Relaxed point defects in CrW3Ni4B4 (Pmn21)

Each is one defect in a periodic cell, named by the atoms that it adds and removes. Nearby atoms may have rearranged, and its site needn't be the most stable one. Unless it was free, the lattice is the bulk crystal's, which may come from another functional.

One interstitial H atom (B16Cr4HNi16W12, net moment 0.1 μB), relaxed in r2SCAN with the lattice free:
49
Lattice="0 0.0059 5.662 6.4671 0 0 0 13.2129 0.0141" pbc="T T T"
Cr 0.004 2.766 0.15
Cr 0.004 9.402 0.117
W 3.238 9.372 0.144
W 3.238 2.758 0.154
Ni 0.004 5.267 0.785
Ni 3.238 5.287 0.838
Ni 0.004 11.922 0.829
Ni 3.238 11.911 0.843
B 1.621 4.087 1.332
B 4.855 4.087 1.332
B 1.636 10.728 1.34
B 4.839 10.728 1.34
B 0.004 0.789 1.511
B 3.238 0.795 1.539
B 0.004 7.262 1.48
B 3.238 7.394 1.543
H 0.004 8.938 1.879
Ni 1.608 2.06 2.014
Ni 4.867 2.06 2.014
Ni 1.638 8.672 2.016
Ni 4.838 8.672 2.016
W 1.607 6.075 2.665
W 4.868 6.075 2.665
W 1.618 12.701 2.686
W 4.857 12.701 2.686
W 0.004 3.828 2.984
Cr 3.238 3.809 2.982
Cr 3.238 10.433 2.994
W 0.004 10.479 3.02
Ni 3.238 1.287 3.643
Ni 3.238 7.889 3.636
Ni 0.004 1.307 3.663
Ni 0.004 7.899 3.691
B 1.624 2.505 4.163
B 4.852 2.505 4.163
B 1.625 9.113 4.171
B 4.851 9.113 4.171
B 3.238 5.814 4.341
B 0.004 5.789 4.374
B 0.004 12.429 4.395
B 3.238 12.427 4.353
Ni 1.641 4.53 4.839
Ni 4.834 4.53 4.839
Ni 1.641 11.158 4.861
Ni 4.834 11.158 4.861
W 1.624 0.521 5.502
W 4.851 0.521 5.502
W 1.637 7.112 5.5
W 4.838 7.112 5.5
